Relaxed surfaces of Y5Ga3 (P63/mcm)

Miller indices refer to the conventional cell with roughly a = 8.6 Å, c = 6.6 Å. A slab's termination, or an adsorbate's site, needn't be the most stable one. Unless it was free, the lattice is the bulk crystal's, which may come from another functional.

A (10-10) slab (12 Ga and 20 Y atoms, net moment 4.7 μB), relaxed in r2SCAN+rVV10 with the first 12 atoms held:
32
Lattice="6.5609 0 0 0 8.5936 0 0 0 28.2955" pbc="T T F"
Y 4.921 3.206 11.314
Y 1.64 5.387 11.314
Ga 4.921 0.915 13.203
Y 1.64 2.116 13.203
Y 4.921 6.478 13.203
Ga 1.64 7.679 13.203
Y 4.921 3.206 15.092
Y 1.64 5.387 15.092
Y 0 0 15.684
Y 3.28 0 15.684
Ga 1.64 2.606 16.132
Ga 4.921 5.988 16.132
Y 1.64 1.1 7.784
Y 4.921 7.494 7.784
Y 0 4.297 8.378
Y 3.28 4.297 8.378
Ga 4.921 1.698 8.585
Ga 1.64 6.895 8.585
Ga 1.64 2.616 10.298
Ga 4.921 5.977 10.298
Y 0 0 10.707
Y 3.28 0 10.707
Ga 4.921 1.699 17.851
Ga 1.64 6.894 17.851
Y 0 4.297 18.134
Y 3.28 4.297 18.134
Y 1.64 1.069 18.712
Y 4.921 7.525 18.712
Ga 1.64 3.211 20.565
Ga 4.921 5.383 20.565
Y 4.921 2.458 20.666
Y 1.64 6.135 20.666

A (11-22) slab (24 Ga and 40 Y atoms, net moment 4 μB), relaxed in r2SCAN+rVV10 with the first 32 atoms held:
64
Lattice="10.8118 0 0 0 14.8845 0 0 0 24.6191" pbc="T T F"
Ga 4.249 7.442 10.257
Y 9.516 5.553 10.364
Y 9.516 9.331 10.364
Ga 3.633 2.929 10.728
Ga 3.633 11.956 10.728
Y 3.243 0 11.026
Y 8.701 0 10.986
Y 0.566 2.481 11.006
Y 5.972 4.961 11.006
Y 5.972 9.923 11.006
Y 0.566 12.404 11.006
Ga 8.311 2.929 11.283
Ga 8.311 11.956 11.283
Y 2.428 5.553 11.648
Y 2.428 9.331 11.648
Ga 7.695 7.442 11.754
Ga 0.834 0 12.865
Y 6.1 1.889 12.971
Y 6.1 12.996 12.971
Ga 0.217 4.514 13.336
Ga 0.217 10.371 13.336
Y 2.557 2.481 13.613
Y 7.963 4.961 13.613
Y 5.286 7.442 13.593
Y 10.639 7.442 13.633
Y 7.963 9.923 13.613
Y 2.557 12.404 13.613
Ga 4.896 4.514 13.891
Ga 4.896 10.371 13.891
Y 9.825 1.889 14.255
Y 9.825 12.996 14.255
Ga 4.279 0 14.362
Ga 8.309 0 8.139
Y 2.431 1.858 8.092
Y 2.431 13.027 8.092
Y 9.504 2.695 8.203
Y 9.504 12.19 8.203
Y 4.066 4.998 8.364
Y 4.066 9.886 8.364
Ga 7.204 4.491 8.457
Ga 7.204 10.394 8.457
Y 1.366 7.442 8.739
Y 7.027 7.442 8.687
Ga 0.195 0 8.841
Ga 1.168 4.457 8.832
Ga 1.168 10.427 8.832
Y 6.001 1.847 9.103
Y 6.001 13.037 9.103
Y 2.528 5.595 15.516
Y 2.528 9.289 15.516
Ga 7.361 2.985 15.787
Ga 8.334 7.442 15.778
Ga 7.361 11.899 15.787
Y 1.502 0 15.932
Y 7.163 0 15.88
Ga 1.324 2.951 16.162
Ga 1.324 11.933 16.162
Y 4.462 2.444 16.255
Y 4.462 12.44 16.255
Y 9.836 4.748 16.416
Y 9.836 10.137 16.416
Y 6.097 5.585 16.527
Ga 0.219 7.442 16.48
Y 6.097 9.3 16.527

A (10-12) slab (24 Ga and 40 Y atoms, net moment 5.4 μB), relaxed in r2SCAN+rVV10 with the first 28 atoms held:
64
Lattice="8.5936 0 0 0 16.2663 0 0 0 26.6678" pbc="T T F"
Y 1.091 6.359 11.071
Y 3.206 14.493 11.071
Y 4.297 1.699 11.333
Y 0 9.833 11.333
Ga 3.382 4.631 11.833
Y 6.412 4.631 11.833
Ga 0.915 12.764 11.833
Y 6.478 12.764 11.833
Y 4.297 7.563 12.333
Y 0 15.696 12.333
Y 1.091 2.902 12.595
Y 3.206 11.036 12.595
Ga 6.903 1.951 13.014
Ga 5.988 10.084 13.014
Ga 2.606 0.501 13.654
Ga 1.691 8.634 13.654
Y 7.503 7.683 14.073
Y 5.387 15.816 14.073
Y 4.297 3.023 14.334
Y 0 11.156 14.334
Y 2.181 5.954 14.835
Ga 5.212 5.954 14.835
Y 2.116 14.087 14.835
Ga 7.679 14.087 14.835
Y 0 0.752 15.335
Y 4.297 8.886 15.335
Y 7.503 4.226 15.597
Y 5.387 12.359 15.597
Y 4.563 0.562 8.197
Ga 1.626 6.507 8.191
Y 8.327 8.695 8.197
Ga 2.671 14.64 8.191
Y 7.647 5.1 8.422
Y 5.244 13.234 8.422
Ga 5.295 3.368 8.966
Ga 7.596 11.501 8.966
Y 2.271 3.516 9.1
Y 2.026 11.649 9.1
Y 4.414 6.257 9.169
Y 8.477 14.39 9.169
Ga 1.803 0.558 9.654
Ga 2.494 8.691 9.654
Y 7.618 1.746 9.862
Y 5.273 9.879 9.862
Ga 6.849 7.334 10.488
Ga 6.041 15.467 10.488
Ga 1.744 3.251 16.18
Ga 2.553 11.384 16.18
Y 3.321 0.706 16.806
Y 0.976 8.839 16.806
Ga 6.1 1.894 17.013
Ga 6.791 10.027 17.013
Y 4.18 4.328 17.499
Y 0.117 12.461 17.499
Y 6.322 7.069 17.567
Y 6.568 15.202 17.567
Ga 3.299 7.217 17.702
Ga 0.998 15.35 17.702
Y 0.947 5.485 18.246
Y 3.35 13.618 18.246
Y 0.267 1.89 18.471
Ga 6.968 4.078 18.476
Y 4.03 10.024 18.471
Ga 5.922 12.211 18.476

A (10-11) slab (18 Ga and 30 Y atoms, net moment 6.4 μB), relaxed in r2SCAN+rVV10 with the first 18 atoms held:
48
Lattice="8.5936 0 0 4.2968 9.9213 0 0 0 30.0269" pbc="T T F"
Y 9.684 9.01 12.534
Y 7.503 4.006 12.571
Ga 1.691 3.226 13.259
Y 8.594 0.617 13.373
Ga 3.382 7.593 13.783
Y 6.412 7.593 13.783
Y 4.297 4.647 14.193
Ga 5.988 2.038 14.307
Y 3.206 1.258 14.995
Y 9.684 6.176 15.032
Ga 6.903 5.396 15.72
Y 8.594 2.786 15.834
Ga 5.212 9.762 16.244
Y 10.775 9.762 16.244
Y 4.297 6.816 16.654
Ga 2.606 4.207 16.768
Y 5.387 3.427 17.455
Y 7.503 8.345 17.493
Y 7.705 0.043 8.104
Y 4.278 6.279 8.424
Ga 6 9.08 8.904
Y 4.365 0.381 9.035
Y 6.521 3.413 9.016
Ga 3.606 3.541 9.257
Ga 10.43 7.831 9.426
Y 7.599 6.883 10.039
Y 1.16 1.988 10.171
Ga 6.927 1.048 10.771
Ga 5.199 5.229 11.092
Y 4.256 8.156 11.071
Y 10.741 5.4 11.303
Ga 6.942 9.587 11.517
Y 4.276 2.297 11.827
Y 8.614 5.136 18.2
Ga 10.245 7.768 18.51
Y 2.149 2.033 18.724
Ga 7.691 2.205 18.935
Y 4.338 9.198 18.956
Ga 5.963 6.386 19.256
Y 3.137 5.445 19.856
Y 5.292 0.55 19.988
Ga 6.757 9.523 20.6
Ga 9.284 3.892 20.769
Y 6.369 4.02 21.011
Y 8.526 7.052 20.992
Ga 11.187 8.275 21.123
Y 8.612 1.154 21.603
Y 5.185 7.391 21.923

A (21-31) slab (24 Ga and 40 Y atoms, net moment 12.7 μB), relaxed in r2SCAN+rVV10 with the first 28 atoms held:
64
Lattice="10.8118 0 0 4.5474 15.0117 0 0 0 24.8991" pbc="T T F"
Y 4.11 7.172 10.491
Y 9.953 13.782 10.726
Ga 13.02 13.319 10.977
Y 6.71 4.512 11.147
Y 7.834 8.287 11.127
Ga 5.623 10.268 11.061
Y 10.94 0.77 11.187
Y 12.064 4.546 11.167
Ga 10.302 10.751 11.336
Ga 6.887 13.801 11.253
Y 13.368 10.288 11.588
Y 3.853 1.885 11.823
Y 7.397 1.035 12.019
Ga 9.655 6.143 12.079
Ga 2.289 7.443 12.821
Y 4.547 12.552 12.88
Y 8.091 11.701 13.076
Y 9.387 3.299 13.311
Ga 1.642 2.836 13.563
Ga 9.605 14.797 13.646
Y 10.692 9.04 13.732
Y 11.815 12.816 13.713
Ga 6.321 3.318 13.838
Y 4.11 5.299 13.772
Y 5.234 9.075 13.752
Ga 9.736 0.268 13.922
Y 6.538 14.816 14.173
Y 7.834 6.414 14.408
Y 7.374 3.362 7.911
Ga 10.094 13.981 7.919
Y 11.172 2.861 8.143
Y 6.1 8.951 8.264
Ga 12.268 5.64 8.582
Y 8.248 0.127 8.694
Y 2.849 0.283 8.711
Y 3.872 3.928 8.742
Ga 6.263 5.983 8.692
Ga 9.281 9.16 8.722
Y 11.602 11.378 8.672
Ga 3.282 9.61 8.881
Y 9.252 5.946 8.981
Y 4.504 12.419 9.29
Ga 5.584 1.468 9.351
Y 7.946 11.653 9.394
Ga 9.176 2.967 10.229
Y 11.496 7.979 10.306
Y 11.259 5.608 14.593
Ga 13.58 10.619 14.67
Y 3.997 1.933 15.505
Ga 6.36 12.118 15.548
Y 7.44 1.167 15.609
Y 2.692 7.641 15.919
Ga 8.662 3.976 16.018
Y 11.154 2.209 16.228
Ga 2.663 4.426 16.177
Ga 5.681 7.603 16.207
Y 8.072 9.659 16.157
Y 9.095 13.304 16.188
Y 14.508 13.459 16.205
Ga 10.488 7.946 16.317
Y 5.844 4.636 16.635
Y 11.583 10.726 16.756
Y 4.57 10.224 16.988
Ga 6.398 14.617 16.98

A (11-21) slab (18 Ga and 30 Y atoms, net moment 5.6 μB), relaxed in r2SCAN+rVV10 with the first 16 atoms held:
48
Lattice="10.8118 0 0 0.5661 10.7969 0 0 0 25.2261" pbc="T T F"
Y 6.71 3.764 11.245
Y 4.11 6.504 11.245
Y 7.397 0.179 11.258
Y 3.853 1.052 11.272
Y 1.252 3.792 11.272
Y 0.566 7.377 11.258
Y 7.834 7.434 12.129
Ga 9.655 5.125 12.54
Ga 5.623 9.374 12.54
Ga 10.302 9.776 12.922
Y 9.387 2.068 13.055
Y 2.557 9.266 13.055
Ga 1.642 1.558 13.189
Ga 6.321 1.96 13.571
Ga 2.289 6.209 13.571
Y 4.11 3.9 13.982
Y 7.259 3.385 7.819
Y 3.76 7.072 7.819
Y 2.869 0.205 7.887
Y 8.422 0.241 7.927
Y 0.355 2.854 7.887
Y 0.681 8.397 7.927
Ga 5.648 1.162 8.837
Y 3.808 3.613 8.806
Ga 1.456 5.579 8.837
Ga 6.105 5.794 9.114
Y 9.215 5.618 9.444
Y 6.093 8.909 9.444
Ga 9.18 8.711 9.621
Ga 9.167 2.507 9.971
Ga 2.984 9.023 9.971
Y 0.285 0.27 10.434
Y 7.687 4.788 14.695
Y 5.184 7.426 14.695
Y 10.415 7.321 14.76
Y 7.856 10.018 14.76
Y 3.862 0.685 14.88
Y 0.887 3.82 14.88
Y 0.167 0.159 15.593
Ga 9.287 2.581 16.103
Ga 3.064 9.14 16.103
Y 6.351 2.24 16.631
Ga 5.366 5.092 16.633
Y 2.57 6.225 16.631
Ga 3.523 3.343 16.665
Ga 9.842 5.117 16.699
Ga 5.625 9.56 16.699
Y 7.464 7.083 17.212

A (20-21) slab (24 Ga and 40 Y atoms, net moment 7.9 μB), relaxed in r2SCAN+rVV10 with the first 20 atoms held:
64
Lattice="8.5936 0 0 4.2968 15.0853 0 0 0 28.0072" pbc="T T F"
Y 8.594 3.259 11.846
Ga 5.988 4.907 12.265
Ga 6.903 8.542 12.505
Y 4.297 10.19 12.925
Y 2.116 0.609 13.194
Ga 7.679 0.609 13.194
Y 3.206 4.394 13.17
Y 7.503 11.909 13.219
Y 8.594 6.113 13.464
Ga 2.606 7.76 13.884
Ga 10.284 11.396 14.124
Y 4.297 13.043 14.543
Y 6.478 3.462 14.813
Ga 9.509 3.462 14.813
Y 5.387 7.247 14.788
Y 9.684 14.762 14.838
Y 8.594 8.966 15.083
Ga 5.988 10.614 15.502
Ga 6.903 14.249 15.742
Y 8.594 0.811 16.161
Ga 1.825 0.485 8.166
Y 4.677 1.401 8.226
Y 0.988 3.409 8.459
Y 10.624 7.474 8.543
Y 9.589 11.215 8.655
Ga 4.985 7.739 8.801
Y 4.423 12.6 8.775
Ga 10.348 13.999 8.977
Ga 6.768 3.195 9.534
Y 4.156 4.583 9.61
Ga 3.433 9.84 9.74
Y 7.418 6.397 10.03
Y 6.522 10.018 10.059
Y 7.545 13.834 10.136
Y 8.33 0.401 10.265
Ga 2.565 1.941 10.463
Ga 10.203 5.758 10.829
Y 4.227 7.267 11.504
Y 9.646 9.152 11.578
Ga 5.159 12.876 11.618
Y 5.28 1.601 11.726
Y 10.693 12.921 11.677
Y 3.314 2.47 16.282
Y 2.198 6.235 16.33
Ga 7.731 6.28 16.39
Y 3.244 10.004 16.429
Y 8.663 11.889 16.504
Ga 11.281 13.398 17.178
Ga 6.029 2.129 17.544
Y 8.857 3.669 17.742
Y 5.345 5.321 17.871
Y 6.368 9.138 17.948
Y 5.472 12.759 17.977
Ga 9.457 9.315 18.267
Y 8.734 14.573 18.397
Ga 1.826 0.875 18.473
Ga 2.542 5.157 19.03
Y 8.468 6.556 19.232
Ga 7.905 11.417 19.206
Y 3.301 7.941 19.352
Y 7.605 0.661 19.548
Y 10.86 11.681 19.464
Y 3.917 2.67 19.781
Ga 6.769 3.585 19.841

A (21-32) slab (30 Ga and 50 Y atoms, net moment 7.3 μB), relaxed in r2SCAN+rVV10 with the first 32 atoms held:
80
Lattice="10.8118 0 0 2.8492 18.1748 0 0 0 26.4315" pbc="T T F"
Y 4.84 8.552 11.436
Y 6.264 17.639 11.436
Ga 1.773 8.026 11.466
Ga 4.572 11.65 11.535
Y 6.959 0.318 11.622
Y 6.393 13.995 11.59
Ga 7.906 8.344 11.921
Y 4.101 2.981 12.132
Y 9.559 3.004 12.164
Ga 8.604 15.815 12.375
Y 6.702 5.667 12.674
Y 10.117 10.165 12.706
Ga 11.938 12.509 12.761
Ga 3.925 16.134 12.83
Y 10.246 6.52 12.86
Y 11.67 15.608 12.86
Ga 9.17 0.435 13.601
Y 1.425 0.961 13.572
Y 2.849 10.048 13.572
Ga 1.157 4.059 13.67
Y 2.978 6.404 13.725
Y 6.393 10.901 13.758
Ga 4.491 0.753 14.056
Y 3.535 13.565 14.267
Y 8.993 13.588 14.3
Ga 5.188 8.224 14.511
Y 6.702 2.573 14.842
Y 6.136 16.251 14.809
Ga 8.523 4.918 14.896
Y 8.255 8.017 14.995
Ga 11.322 8.543 14.966
Y 9.68 17.104 14.995
Y 2.357 0.035 8.2
Ga 11.452 5.573 8.267
Y 3.26 3.461 8.523
Y 4.831 12.508 8.515
Y 10.543 2.742 8.604
Y 2.948 7.423 8.703
Ga 4.945 9.638 8.808
Ga 7.469 13.581 8.911
Ga 5.423 15.428 9.123
Y 8.365 16.349 9.103
Y 6.947 7.119 9.325
Ga 4.864 1.147 9.434
Y 10.336 8.054 9.568
Y 6.806 3.398 9.775
Ga 9.287 5.139 9.962
Y 2.102 10.676 10.145
Y 7.464 10.701 10.118
Ga 11.095 16.01 10.089
Ga 4.634 5.461 10.361
Ga 1.689 1.88 10.58
Y 9.92 13.339 10.686
Y 2.912 14.263 10.672
Y 13.321 17.893 10.708
Y 1.58 4.952 10.91
Y 11.515 11.617 15.521
Y 3.175 3.23 15.746
Y 13.435 16.85 15.723
Y 10.183 2.305 15.76
Ga 11.406 14.688 15.851
Ga 8.461 11.108 16.07
Ga 2 0.559 16.342
Y 5.631 5.867 16.314
Y 10.992 5.893 16.287
Ga 3.808 11.43 16.47
Y 6.289 13.171 16.656
Y 2.759 8.515 16.864
Ga 8.23 15.422 16.998
Y 6.148 9.45 17.106
Y 4.73 0.22 17.328
Ga 7.672 1.141 17.309
Ga 5.626 2.987 17.521
Ga 8.15 6.931 17.624
Y 10.146 9.145 17.728
Y 2.552 13.826 17.828
Y 8.264 4.061 17.917
Y 9.835 13.107 17.909
Ga 12.455 10.996 18.165
Y 10.738 16.533 18.231

A (10-11) slab (18 Ga and 30 Y atoms, net moment 5.5 μB), relaxed in r2SCAN+rVV10 with the first 16 atoms held:
48
Lattice="8.5936 0 0 4.2968 9.9213 0 0 0 29.3769" pbc="T T F"
Y 7.503 4.006 12.609
Y 9.684 9.01 12.571
Ga 1.691 3.226 13.297
Y 8.594 0.617 13.411
Ga 3.382 7.593 13.821
Y 6.412 7.593 13.821
Y 4.297 4.647 14.231
Ga 5.988 2.038 14.345
Y 3.206 1.258 15.032
Y 9.684 6.176 15.07
Ga 6.903 5.396 15.757
Y 8.594 2.786 15.871
Ga 5.212 9.762 16.281
Y 10.775 9.762 16.281
Y 4.297 6.816 16.692
Ga 2.606 4.207 16.805
Y 7.706 0.025 8.129
Y 9.767 4.97 8.085
Y 4.527 6.343 8.409
Ga 6 9.052 8.983
Y 4.379 0.323 9.114
Y 6.572 3.368 9.112
Ga 3.586 3.596 9.211
Ga 10.416 7.604 9.19
Y 7.598 6.84 10.24
Y 1.121 1.997 10.256
Ga 6.923 1.08 10.851
Ga 5.141 5.211 11.109
Y 4.158 8.175 11.073
Y 10.671 5.399 11.366
Ga 6.92 9.586 11.572
Y 4.284 2.316 11.859
Y 5.355 3.325 17.452
Y 7.565 8.5 17.578
Y 8.611 5.15 18.214
Ga 10.309 7.715 18.508
Y 2.146 2.038 18.762
Ga 7.714 2.19 18.939
Y 4.404 9.102 19.046
Ga 5.985 6.412 19.242
Y 3.131 5.475 19.886
Y 5.383 0.526 20.007
Ga 6.833 9.567 20.544
Y 6.367 3.907 20.913
Ga 9.255 3.923 20.851
Y 8.455 7.099 20.923
Ga 11.197 8.242 21.23
Y 8.628 1.14 21.653

A (30-31) slab (30 Ga and 50 Y atoms, net moment 13.6 μB), relaxed in r2SCAN+rVV10 with the first 32 atoms held:
80
Lattice="8.5936 0 0 4.2968 21.0426 0 0 0 27.6433" pbc="T T F"
Ga 5.212 19.945 11.872
Y 10.775 19.945 11.872
Ga 10.284 12.772 12.291
Y 3.206 5.707 12.425
Y 8.594 7.45 12.452
Y 4.297 14.465 12.452
Y 9.684 16.208 12.479
Ga 2.606 9.143 12.613
Y 2.116 1.97 13.032
Ga 7.679 1.97 13.032
Ga 6.903 15.84 13.451
Y 5.387 8.775 13.586
Y 8.594 10.519 13.612
Y 4.297 17.533 13.612
Y 7.503 19.277 13.639
Ga 5.988 12.211 13.773
Y 6.478 5.039 14.192
Ga 9.509 5.039 14.192
Ga 10.284 18.909 14.611
Y 3.206 11.844 14.746
Y 5.387 1.302 14.799
Y 8.594 13.587 14.772
Y 4.297 20.601 14.772
Ga 11.199 15.28 14.933
Y 2.116 8.107 15.352
Ga 7.679 8.107 15.352
Ga 2.606 0.935 15.771
Y 8.594 2.627 15.933
Y 5.387 14.912 15.906
Y 8.594 16.656 15.933
Y 3.206 4.371 15.959
Ga 5.988 18.348 16.094
Y 0.989 3.805 7.925
Y 4.644 1.949 7.976
Ga 1.788 0.941 8.079
Y 4.066 5.19 8.999
Ga 6.78 3.933 9.055
Y 7.48 6.994 9.115
Y 4.459 19.262 9.079
Ga 10.364 20.65 9.089
Y 9.614 17.842 9.205
Y 10.71 14.131 9.729
Ga 5.123 14.432 9.761
Ga 1.67 6.746 9.897
Ga 2.594 2.741 10.145
Y 8.334 1.274 10.172
Y 9.67 10.041 10.248
Y 7.575 20.642 10.241
Y 4.316 8.237 10.294
Ga 3.446 16.699 10.519
Y 6.551 16.906 10.8
Ga 6.89 9.723 11.048
Y 8.752 4.352 11.29
Ga 5.988 5.776 11.313
Y 4.345 11.411 11.276
Y 7.486 13.282 11.313
Y 5.312 2.676 11.407
Y 6.456 11.229 16.467
Ga 9.505 11.286 16.663
Y 8.652 19.791 16.821
Y 5.319 7.343 16.952
Y 11.827 17.883 17.043
Ga 5.979 4.16 17.09
Y 8.78 5.706 17.085
Ga 6.972 0.321 17.338
Y 10.647 14.205 17.596
Ga 7.654 14.302 17.568
Y 3.293 10.162 17.978
Ga 2.53 7.327 18.113
Y 8.469 8.799 18.114
Y 5.454 20.825 18.221
Y 4.351 1.681 18.271
Ga 1.738 3.088 18.304
Y 6.367 17.034 18.713
Ga 9.442 17.427 18.76
Ga 6.72 5.912 19.197
Y 7.507 2.95 19.299
Y 3.885 5.001 19.327
Ga 7.798 19.407 19.572
Y 10.714 19.908 19.768

A (10-13) slab (30 Ga and 50 Y atoms, net moment 4.8 μB), relaxed in r2SCAN+rVV10 with the first 30 atoms held:
80
Lattice="8.5936 0 0 4.2968 23.2707 0 0 0 26.442" pbc="T T F"
Ga 2.606 7.567 11.4
Y 8.594 13.22 11.448
Ga 5.212 18.443 11.623
Y 10.775 18.443 11.623
Y 4.297 0.394 11.798
Ga 6.903 6.047 11.846
Y 1.091 5.049 12.14
Y 7.503 16.63 12.156
Ga 10.284 15.633 12.449
Y 4.297 21.285 12.497
Ga 3.382 3.237 12.672
Y 6.412 3.237 12.672
Y 8.594 8.46 12.847
Ga 5.988 14.112 12.896
Y 1.091 1.425 13.205
Y 3.206 13.115 13.189
Ga 6.903 0.427 13.498
Y 4.297 6.08 13.546
Y 6.478 11.302 13.721
Ga 9.509 11.302 13.721
Y 4.297 16.525 13.896
Ga 6.903 22.177 13.945
Y 9.684 21.18 14.238
Y 3.206 9.49 14.254
Ga 5.988 8.492 14.547
Y 8.594 14.145 14.596
Y 6.412 19.367 14.77
Ga 11.975 19.367 14.77
Y 4.297 1.319 14.945
Ga 1.691 6.972 14.994
Y 9.573 19.445 8.438
Ga 7.069 20.904 8.496
Y 8.972 23.047 8.541
Y 6.46 17.793 8.91
Ga 3.464 17.882 8.978
Y 4.215 20.677 9.095
Y 7.682 4.194 9.329
Y 9.679 15.895 9.334
Ga 1.695 5.611 9.357
Y 8.313 7.676 9.632
Ga 5.343 2.418 9.689
Y 2.336 2.547 9.834
Ga 6.922 14.882 9.758
Ga 6.148 22.826 10.094
Y 4.483 5.265 10.254
Y 5.44 12.311 10.263
Ga 2.603 13.372 10.256
Y 7.639 0.678 10.362
Y 4.302 15.633 10.671
Ga 10.362 21.371 10.701
Ga 7.649 10.352 10.761
Y 2.066 10.487 10.828
Y 7.602 20.219 11.336
Y 5.355 8.677 11.429
Y 7.506 5.865 14.992
Y 9.593 17.663 15.115
Y 2.19 4.091 15.604
Y 4.313 22.204 15.642
Ga 6.823 16.524 15.781
Ga 5.196 4.145 15.958
Y 5.255 13.944 16.064
Y 7.563 2.298 16.163
Y 8.39 9.312 16.166
Ga 11.051 15.11 16.335
Y 10.568 12.058 16.565
Ga 7.551 12.199 16.729
Ga 1.774 1.349 16.835
Y 4.496 6.941 16.779
Ga 2.584 9.057 17.069
Y 5.189 10.435 17.06
Y 4.361 17.481 17.146
Y 7.604 21.979 17.171
Ga 10.371 23.182 17.265
Y 10.767 20.149 17.621
Y 8.313 14.858 17.848
Ga 5.216 20.338 17.858
Ga 10.147 17.069 17.972
Y 4.345 2.23 18.056
Y 7.613 18.509 18.089
Y 4.39 23.066 18.731

A (10-13) slab (30 Ga and 50 Y atoms, net moment 2.4 μB), relaxed in r2SCAN+rVV10 with the first 30 atoms held:
80
Lattice="8.5936 0 0 4.2968 23.2707 0 0 0 26.4906" pbc="T T F"
Ga 10.284 13.783 11.448
Y 4.297 19.435 11.497
Ga 3.382 1.387 11.672
Y 6.412 1.387 11.672
Y 8.594 6.61 11.846
Ga 5.988 12.262 11.895
Y 3.206 11.265 12.188
Y 5.387 22.846 12.204
Y 4.297 4.23 12.546
Ga 11.199 21.848 12.497
Y 6.478 9.453 12.721
Ga 9.509 9.453 12.721
Y 4.297 14.675 12.896
Ga 6.903 20.328 12.944
Y 9.684 19.33 13.237
Y 3.206 7.64 13.253
Ga 5.988 6.643 13.546
Y 8.594 12.295 13.595
Ga 3.382 17.518 13.77
Y 6.412 17.518 13.77
Y 8.594 22.74 13.945
Ga 1.691 5.122 13.993
Y 7.503 4.125 14.286
Y 9.684 15.705 14.302
Ga 6.903 14.708 14.596
Y 4.297 20.36 14.644
Y 2.181 2.312 14.819
Ga 5.212 2.312 14.819
Y 8.594 7.535 14.994
Ga 2.606 13.187 15.042
Y 8.594 20.952 7.866
Y 7.651 2.215 8.401
Ga 1.532 3.745 8.472
Ga 5.251 0.447 8.592
Y 8.338 5.978 8.577
Y 2.204 0.626 8.866
Y 4.335 3.256 9.318
Y 11.907 21.992 9.28
Y 5.207 10.375 9.38
Ga 2.602 11.771 9.397
Ga 6.131 21.039 9.545
Ga 7.547 8.589 9.713
Y 4.539 13.878 9.689
Y 1.965 8.73 9.88
Ga 10.206 19.5 9.873
Ga 2.453 5.675 10.101
Y 5.264 6.808 10.349
Y 8.401 11.473 10.285
Y 7.465 18.46 10.339
Ga 6.832 4.241 10.575
Ga 5.195 16.562 10.819
Y 10.766 16.715 10.806
Y 8.676 21.877 10.851
Y 1.017 3.098 11.351
Y 7.52 14.891 11.509
Y 5.37 12.079 14.982
Y 7.577 0.601 15.139
Y 4.214 5.093 15.64
Y 2.125 10.255 15.685
Ga 7.695 10.408 15.671
Ga 6.058 22.729 15.916
Y 7.627 20.162 16.141
Y 5.425 8.51 16.152
Y 4.489 15.498 16.205
Ga 10.437 21.296 16.39
Ga 2.684 7.47 16.617
Y 10.925 18.24 16.61
Y 8.351 13.093 16.802
Ga 5.344 18.381 16.778
Ga 6.759 5.931 16.946
Ga 10.288 15.199 17.094
Y 7.683 16.595 17.111
Y 4.259 0.443 17.172
Y 0.983 4.979 17.21
Y 6.39 3.074 17.624
Ga 3.343 3.253 17.899
Y 4.552 20.993 17.913
Ga 11.358 23.225 18.018
Y 0.943 1.485 18.089
Y 4.296 6.018 18.624
